Relaxed structures from a DFT study of the midpoint of the slip by 1/6[11-2] on (111) in a random fcc Cu0.917Ge0.083 alloy

They can include metastable forms and reference structures, such as a clean host or a free molecule. Learned potentials proposed many of the starting structures, and made any amorphous part.

The alloy (Cu66Ge6), relaxed in r2SCAN with the slip held at 50% of its length:
72
Lattice="7.6554 -4.4198 0 0 8.8397 0 0.638 0.3683 12.5448" pbc="T T T"
Cu 7.642 -1.478 1.046
Cu 1.274 0.738 1.039
Cu 5.115 -1.487 1.067
Cu 3.832 0.705 1.061
Cu 6.365 0.722 1.085
Cu 2.574 2.933 1.062
Cu 5.12 2.951 1.069
Cu 7.674 2.977 1.078
Ge 1.303 5.142 1.077
Cu 3.874 5.154 1.069
Cu 6.396 5.169 1.071
Cu 2.577 7.357 1.057
Cu 7.637 -2.95 3.137
Cu 3.847 -0.776 3.142
Ge 2.558 1.44 3.127
Cu 5.115 1.466 3.145
Cu 7.625 1.48 3.144
Cu 1.253 3.676 3.147
Cu 3.861 3.687 3.144
Cu 6.377 3.683 3.144
Cu 5.124 5.892 3.137
Cu 1.252 8.089 3.14
Cu 6.369 -0.751 3.157
Cu 2.564 5.901 3.151
Cu 6.374 -2.221 5.226
Cu 2.511 -0.037 5.185
Cu 5.131 -0.021 5.218
Cu 7.632 -0.004 5.229
Cu 1.233 2.198 5.226
Cu 3.847 2.215 5.225
Cu 6.385 2.21 5.214
Cu 5.119 4.415 5.234
Cu 7.627 4.411 5.229
Cu 1.25 6.644 5.218
Cu 3.842 6.627 5.217
Ge 2.537 4.444 5.257
Ge 3.749 0.697 7.213
Cu 5.1 -1.496 7.3
Cu 7.622 -1.472 7.317
Cu 1.218 0.74 7.298
Cu 6.386 0.737 7.308
Cu 2.518 2.955 7.311
Cu 5.114 2.952 7.321
Cu 7.654 2.957 7.291
Cu 1.248 5.167 7.328
Cu 3.834 5.155 7.332
Cu 6.364 5.164 7.305
Cu 2.521 7.342 7.306
Cu 7.65 -2.922 9.384
Cu 3.803 -0.769 9.388
Cu 6.384 -0.738 9.409
Cu 2.517 1.472 9.38
Cu 7.685 1.493 9.378
Cu 1.274 3.691 9.38
Cu 3.816 3.696 9.407
Cu 6.393 3.728 9.368
Cu 2.56 5.882 9.384
Cu 5.104 5.9 9.385
Cu 1.283 8.115 9.375
Ge 5.107 1.476 9.451
Cu 4.5 -1.834 11.517
Cu 7.031 -1.84 11.534
Cu 0.672 0.41 11.514
Cu 3.188 0.366 11.535
Cu 1.918 2.587 11.509
Ge 7.068 2.639 11.543
Cu 0.646 4.786 11.505
Cu 3.21 4.797 11.528
Cu 5.748 4.814 11.527
Cu 1.971 7.023 11.501
Cu 5.755 0.352 11.571
Cu 4.443 2.592 11.564

The alloy (Cu66Ge6), relaxed in r2SCAN with the slip held at 50% of its length:
72
Lattice="7.6555 -4.4199 0 0 8.8399 0 -0.638 0.3683 12.5605" pbc="T T T"
Cu 5.727 -3.292 1.214
Cu 1.984 -1.137 1.206
Cu 4.485 -1.101 1.177
Cu 7.004 -1.084 1.184
Cu 3.233 1.094 1.198
Cu 5.751 1.119 1.173
Cu 1.965 3.329 1.172
Cu 4.492 3.312 1.199
Cu 7.039 3.311 1.181
Cu 0.668 5.527 1.177
Cu 3.228 5.518 1.164
Ge 0.693 1.153 1.318
Cu 7.012 1.859 3.248
Cu 4.451 -2.558 3.265
Cu 6.987 -2.555 3.305
Cu 3.215 -0.358 3.286
Cu 5.722 -0.351 3.274
Cu 4.485 1.849 3.274
Cu 1.978 1.861 3.323
Cu 5.732 4.047 3.266
Ge 0.646 4.086 3.296
Cu 3.219 4.063 3.264
Cu 1.936 6.284 3.273
Cu 0.665 8.452 3.275
Cu 3.18 -1.806 5.338
Cu 5.727 2.563 5.345
Cu 4.448 4.796 5.33
Ge 7.014 -4.04 5.359
Cu 5.719 -1.801 5.367
Cu 1.929 0.375 5.366
Cu 4.455 0.383 5.36
Cu 6.993 0.39 5.377
Cu 0.641 2.604 5.393
Cu 3.196 2.569 5.359
Cu 1.908 4.8 5.353
Cu 0.633 7.004 5.353
Cu 5.739 -3.291 7.434
Cu 4.463 -1.084 7.443
Cu 3.171 1.096 7.447
Cu 5.723 1.089 7.427
Cu 4.417 3.27 7.399
Cu 7.02 3.287 7.425
Cu 0.603 5.517 7.44
Ge 3.155 5.534 7.409
Cu 1.905 -1.091 7.454
Cu 7.007 -1.092 7.474
Cu 0.647 1.119 7.457
Cu 1.89 3.305 7.454
Ge 5.671 3.974 9.429
Cu 6.996 -2.579 9.535
Cu 3.19 -0.369 9.526
Cu 5.73 -0.373 9.53
Cu 1.904 1.838 9.522
Cu 4.435 1.798 9.53
Cu 7.021 1.797 9.509
Cu 3.147 4.029 9.55
Cu 1.898 6.247 9.535
Cu 4.443 6.271 9.523
Cu 0.658 8.445 9.512
Cu 0.613 4.026 9.554
Cu 5.698 -1.81 11.603
Cu 1.977 0.338 11.587
Cu 4.468 0.376 11.614
Cu 7.009 0.368 11.609
Cu 0.623 2.571 11.63
Cu 3.177 2.574 11.624
Cu 5.742 2.556 11.604
Cu 1.906 4.776 11.603
Cu 4.454 4.796 11.62
Cu 0.675 6.962 11.616
Cu 3.195 6.989 11.601
Ge -0.583 9.175 11.614

The alloy (Cu66Ge6), relaxed in r2SCAN with the slip held at 50% of its length:
72
Lattice="7.6555 -4.4199 0 0 8.8399 0 0 -0.7367 12.5617" pbc="T T T"
Cu 6.395 -3.678 1.114
Cu 2.605 -1.516 1.136
Cu 5.129 -1.474 1.119
Cu 3.872 0.733 1.121
Cu 6.377 0.744 1.108
Cu 5.104 2.949 1.119
Cu 0.016 2.992 1.138
Cu 2.574 3.002 1.112
Cu 1.292 5.192 1.093
Cu 3.862 5.16 1.09
Cu 0.006 7.333 1.131
Ge 1.384 0.733 1.198
Cu 7.648 -3.684 3.25
Cu 7.644 0.765 3.232
Cu 6.36 2.948 3.24
Cu 2.583 5.201 3.238
Cu 5.107 5.168 3.231
Cu 3.858 -1.463 3.275
Cu 6.371 -1.457 3.271
Cu 2.601 0.723 3.313
Cu 5.115 0.744 3.263
Ge 1.283 3.016 3.32
Cu 3.836 2.954 3.262
Cu 1.298 7.343 3.263
Cu 6.365 -2.913 5.34
Cu 3.828 1.458 5.346
Cu 6.361 1.465 5.331
Cu 5.085 3.69 5.315
Ge 7.649 3.697 5.335
Cu 1.274 5.893 5.337
Cu 3.828 5.923 5.314
Cu 2.565 -0.737 5.358
Cu 5.093 -0.724 5.351
Cu 7.623 -0.704 5.38
Cu 1.276 1.503 5.359
Cu 2.552 3.706 5.354
Cu 5.103 -2.188 7.426
Cu 1.286 0.015 7.432
Cu 3.81 -0.013 7.432
Cu 6.356 -0.012 7.421
Cu 2.524 2.196 7.436
Cu 5.05 2.165 7.382
Cu 1.241 4.414 7.436
Ge 3.795 4.435 7.399
Cu 6.378 4.444 7.413
Cu 0.006 6.601 7.409
Cu 2.547 6.641 7.441
Cu 7.644 -2.197 7.452
Ge 6.311 2.865 9.4
Cu 7.644 -3.678 9.508
Cu 3.821 -1.473 9.526
Cu 6.366 -1.484 9.52
Cu 2.545 0.73 9.505
Cu 5.072 0.69 9.515
Cu 1.253 2.921 9.54
Cu 3.782 2.925 9.531
Cu -0.001 5.103 9.502
Cu 2.536 5.144 9.528
Cu 5.087 5.174 9.507
Cu 1.289 7.344 9.493
Cu 6.375 -2.922 11.602
Cu 2.587 -0.763 11.588
Cu 5.111 -0.742 11.601
Cu 6.373 1.436 11.594
Cu 1.282 1.479 11.614
Cu 3.824 1.467 11.602
Cu 0.004 3.677 11.602
Cu 2.555 3.682 11.595
Cu 5.091 3.685 11.586
Cu 1.298 5.867 11.59
Cu 3.841 5.888 11.589
Ge 0 8.076 11.581

The alloy (Cu66Ge6), relaxed in r2SCAN with the slip held at 50% of its length:
72
Lattice="7.6555 -4.4199 0 0 8.8399 0 0.638 0.3683 12.5533" pbc="T T T"
Cu 5.115 -1.466 1.095
Cu 7.653 -1.453 1.125
Cu 3.881 0.738 1.108
Cu 6.387 0.739 1.087
Cu 5.109 2.942 1.093
Cu 7.667 2.921 1.112
Cu 2.598 2.98 1.091
Cu 1.301 5.166 1.092
Cu 3.857 5.168 1.083
Cu 6.381 5.164 1.105
Cu 2.589 7.347 1.121
Ge 1.387 0.765 1.239
Cu 7.613 -2.959 3.219
Cu 3.846 -0.717 3.199
Cu 6.361 -0.739 3.19
Cu 5.136 1.474 3.175
Cu 7.655 1.475 3.172
Ge 1.288 3.725 3.221
Cu 3.863 3.721 3.178
Cu 6.346 3.657 3.158
Cu 2.583 5.932 3.186
Cu 5.098 5.912 3.157
Cu 1.269 8.09 3.209
Cu 2.646 1.527 3.251
Cu 4.465 -1.816 5.297
Ge 0.643 0.377 5.34
Cu 5.727 0.382 5.328
Cu 4.444 2.564 5.29
Cu 6.994 2.566 5.302
Cu 3.19 4.811 5.328
Cu 5.721 4.785 5.272
Cu 1.919 7.002 5.331
Cu 6.992 -1.808 5.35
Cu 3.21 0.375 5.358
Cu 1.916 2.621 5.368
Cu 0.623 4.815 5.359
Cu 5.688 3.27 7.337
Cu 7.01 -3.297 7.4
Cu 3.184 -1.093 7.434
Cu 5.733 -1.079 7.416
Cu 1.924 1.12 7.418
Cu 4.453 1.099 7.418
Cu 7.002 1.089 7.395
Cu 0.624 3.327 7.443
Cu 3.169 3.305 7.42
Cu 1.882 5.515 7.415
Ge 4.431 5.539 7.385
Cu 0.639 7.705 7.394
Ge 6.943 3.967 9.382
Cu 5.724 -2.558 9.492
Cu 1.926 -0.391 9.485
Cu 4.455 -0.366 9.515
Cu 7.005 -0.376 9.503
Cu 0.628 1.845 9.493
Cu 3.181 1.832 9.486
Cu 5.715 1.797 9.487
Cu 1.892 4.028 9.518
Cu 4.422 4.027 9.506
Cu 0.641 6.21 9.48
Cu 3.173 6.247 9.511
Cu 4.468 -1.847 11.574
Cu 7.007 -1.818 11.58
Ge 0.647 0.358 11.578
Cu 3.215 0.352 11.58
Cu 5.745 0.361 11.576
Cu 7.021 2.542 11.572
Cu 1.92 2.59 11.591
Cu 4.469 2.566 11.57
Cu 0.644 4.778 11.586
Cu 3.196 4.779 11.575
Cu 5.727 4.79 11.566
Cu 1.937 6.961 11.578

The alloy (Cu66Ge6), relaxed in r2SCAN with the slip held at 50% of its length:
72
Lattice="7.6555 -4.4199 0 0 8.8399 0 -0.638 0.3683 12.5579" pbc="T T T"
Cu 6.379 -3.667 1.089
Cu 5.121 -1.466 1.082
Cu 3.883 0.734 1.087
Cu 6.385 0.748 1.067
Cu 5.109 2.947 1.092
Cu 0.001 2.974 1.091
Cu 2.592 2.974 1.073
Cu 1.297 5.164 1.08
Cu 3.858 5.165 1.072
Cu 0.015 7.343 1.093
Cu 2.597 7.339 1.108
Ge 1.377 0.753 1.197
Cu 6.366 3.68 3.148
Cu 5.097 -2.928 3.152
Cu 3.853 -0.731 3.184
Cu 6.365 -0.722 3.166
Cu -0.025 1.493 3.18
Cu 2.618 1.491 3.212
Cu 5.124 1.48 3.16
Ge 1.281 3.726 3.217
Cu 3.854 3.698 3.164
Cu -0.009 5.906 3.16
Cu 2.571 5.918 3.183
Cu 1.297 8.087 3.191
Cu 3.827 -2.194 5.244
Ge -0.005 0.027 5.247
Cu 5.089 0.015 5.239
Cu 3.842 2.199 5.243
Cu 6.354 2.209 5.242
Cu 5.106 4.43 5.217
Cu 6.345 -2.172 5.264
Cu 2.57 0 5.267
Cu 1.281 2.232 5.276
Cu -0.041 4.444 5.29
Cu 2.561 4.423 5.272
Cu 1.258 6.643 5.266
Cu 4.421 3.284 7.329
Cu 5.713 -3.289 7.396
Cu 1.917 -1.093 7.436
Cu 4.467 -1.086 7.388
Cu 7.011 -1.11 7.418
Cu 0.641 1.111 7.398
Cu 3.185 1.099 7.395
Cu 5.737 1.084 7.37
Cu 1.887 3.301 7.414
Cu 7.025 3.298 7.362
Cu 0.602 5.517 7.415
Ge 3.134 5.545 7.378
Ge 5.673 3.969 9.357
Cu 4.443 -2.559 9.487
Cu 7.008 -2.579 9.474
Cu 3.183 -0.364 9.497
Cu 5.731 -0.379 9.48
Cu 1.908 1.831 9.469
Cu 4.44 1.796 9.47
Cu 7.014 1.794 9.468
Cu 0.615 4.028 9.504
Cu 3.149 4.029 9.499
Cu 1.895 6.248 9.505
Cu 0.646 8.448 9.474
Cu 5.732 -1.818 11.56
Cu 1.943 0.349 11.564
Cu 4.47 0.36 11.558
Cu 7.023 0.363 11.566
Cu 5.739 2.544 11.557
Cu 0.645 2.59 11.568
Cu 3.194 2.566 11.559
Cu 1.919 4.78 11.567
Cu 4.453 4.788 11.559
Ge 7.025 4.777 11.563
Cu 0.659 6.961 11.567
Cu 3.194 6.993 11.565

The alloy (Cu66Ge6), relaxed in r2SCAN with the slip held at 50% of its length:
72
Lattice="7.6555 -4.4199 0 0 8.8399 0 0 -0.7367 12.5589" pbc="T T T"
Cu 6.383 -3.67 1.077
Cu 2.595 -1.501 1.09
Cu 5.118 -1.469 1.071
Cu 7.652 -1.448 1.073
Cu 3.883 0.735 1.078
Cu 6.385 0.75 1.053
Cu 5.113 2.947 1.077
Cu 2.592 2.975 1.051
Cu 1.297 5.165 1.057
Cu 3.857 5.163 1.052
Cu 0.015 7.346 1.071
Ge 1.38 0.757 1.179
Cu 5.097 -2.93 3.133
Cu 7.65 1.489 3.135
Cu 3.852 3.696 3.146
Cu 6.365 3.68 3.143
Cu 7.634 -2.93 3.166
Cu 1.296 -0.753 3.172
Cu 3.85 -0.731 3.176
Cu 6.364 -0.72 3.152
Cu 2.616 1.496 3.2
Cu 5.124 1.482 3.154
Ge 1.281 3.72 3.19
Cu 2.577 5.919 3.163
Ge 7.642 -4.407 5.242
Cu 3.823 -2.178 5.231
Cu 6.355 -2.166 5.237
Cu 5.096 0.015 5.236
Cu 3.833 2.201 5.239
Cu 6.369 2.199 5.23
Cu 2.55 4.426 5.242
Cu 5.085 4.431 5.204
Cu 1.271 6.637 5.241
Cu 2.567 0.008 5.251
Cu 7.633 0.022 5.263
Cu 1.275 2.229 5.269
Cu 6.369 -3.649 7.312
Cu 2.544 -1.459 7.348
Cu 5.094 -1.449 7.339
Cu 1.272 0.737 7.338
Cu 3.813 0.724 7.32
Cu 6.363 0.714 7.301
Cu 2.529 2.917 7.334
Cu 5.052 2.925 7.264
Cu 1.252 5.146 7.318
Ge 3.803 5.169 7.3
Cu 0.001 7.351 7.316
Cu 7.645 -1.466 7.351
Ge 6.298 2.858 9.343
Cu -0.001 5.099 9.45
Cu 7.639 -3.667 9.457
Cu 3.813 -1.458 9.502
Cu 6.373 -1.485 9.475
Cu 2.544 0.736 9.454
Cu 5.082 0.67 9.463
Cu 1.269 2.931 9.479
Cu 3.795 2.909 9.49
Cu 2.543 5.144 9.47
Cu 5.077 5.17 9.455
Cu 1.273 7.354 9.46
Cu 6.364 -2.928 11.542
Cu 6.379 1.442 11.535
Cu 2.559 3.676 11.543
Cu 5.091 3.688 11.544
Cu 1.298 5.855 11.541
Cu 3.83 5.885 11.548
Ge 0.004 8.099 11.541
Cu 2.576 -0.753 11.554
Cu 5.111 -0.751 11.559
Cu 1.284 1.488 11.55
Cu 3.837 1.457 11.553
Cu 0.007 3.674 11.554

The alloy (Cu66Ge6), relaxed in r2SCAN with the slip held at 50% of its length:
72
Lattice="7.6555 -4.4199 0 0 8.8399 0 0.638 0.3683 12.5486" pbc="T T T"
Cu 7.652 -1.454 1.048
Cu 6.386 0.742 1.049
Cu 1.292 5.176 1.047
Cu 5.127 -1.476 1.056
Cu 3.89 0.733 1.071
Ge 1.367 0.755 1.128
Cu 5.111 2.943 1.083
Cu 7.663 2.933 1.058
Cu 2.6 2.984 1.055
Cu 3.859 5.168 1.052
Cu 6.385 5.158 1.059
Cu 2.594 7.347 1.07
Cu 7.637 -2.93 3.144
Cu 6.366 -0.722 3.139
Cu 7.645 1.492 3.126
Cu 6.363 3.682 3.143
Cu 2.574 5.922 3.143
Cu 5.101 5.906 3.124
Cu 1.293 8.089 3.144
Cu 3.855 -0.732 3.153
Cu 2.616 1.491 3.175
Cu 5.121 1.481 3.153
Ge 1.282 3.724 3.157
Cu 3.851 3.697 3.153
Cu 6.357 -2.175 5.221
Cu 2.572 0.007 5.221
Cu 5.098 0.009 5.229
Cu 7.63 0.024 5.247
Cu 1.283 2.236 5.235
Cu 3.838 2.199 5.24
Cu 6.361 2.202 5.228
Cu 2.541 4.437 5.234
Cu 5.078 4.424 5.213
Ge 7.65 4.437 5.224
Cu 1.268 6.64 5.224
Cu 3.822 6.655 5.202
Cu 5.1 -1.463 7.306
Cu 7.644 -1.456 7.311
Cu 3.814 0.72 7.307
Cu 6.355 0.724 7.302
Cu 1.293 0.752 7.3
Cu 2.521 2.936 7.308
Cu 5.064 2.906 7.307
Cu 7.651 2.93 7.306
Cu 1.231 5.159 7.31
Ge 3.797 5.164 7.308
Cu 6.375 5.172 7.298
Cu 2.547 7.377 7.309
Cu 7.65 -2.937 9.342
Cu 1.297 8.081 9.35
Cu 3.826 -0.752 9.403
Cu 6.367 -0.747 9.376
Cu 5.064 1.42 9.4
Cu 7.645 1.44 9.392
Cu 2.553 1.466 9.374
Cu 3.763 3.649 9.423
Ge 6.323 3.62 9.368
Cu 1.242 3.67 9.402
Cu 2.532 5.879 9.395
Cu 5.098 5.894 9.41
Cu 4.47 -1.853 11.536
Cu 7.013 -1.844 11.502
Cu 5.754 0.339 11.529
Ge 0.642 0.361 11.466
Cu 3.234 0.363 11.527
Cu 7.005 2.543 11.544
Cu 1.944 2.606 11.528
Cu 4.466 2.56 11.543
Cu 0.643 4.785 11.534
Cu 3.183 4.797 11.537
Cu 5.713 4.771 11.543
Cu 1.927 6.983 11.512
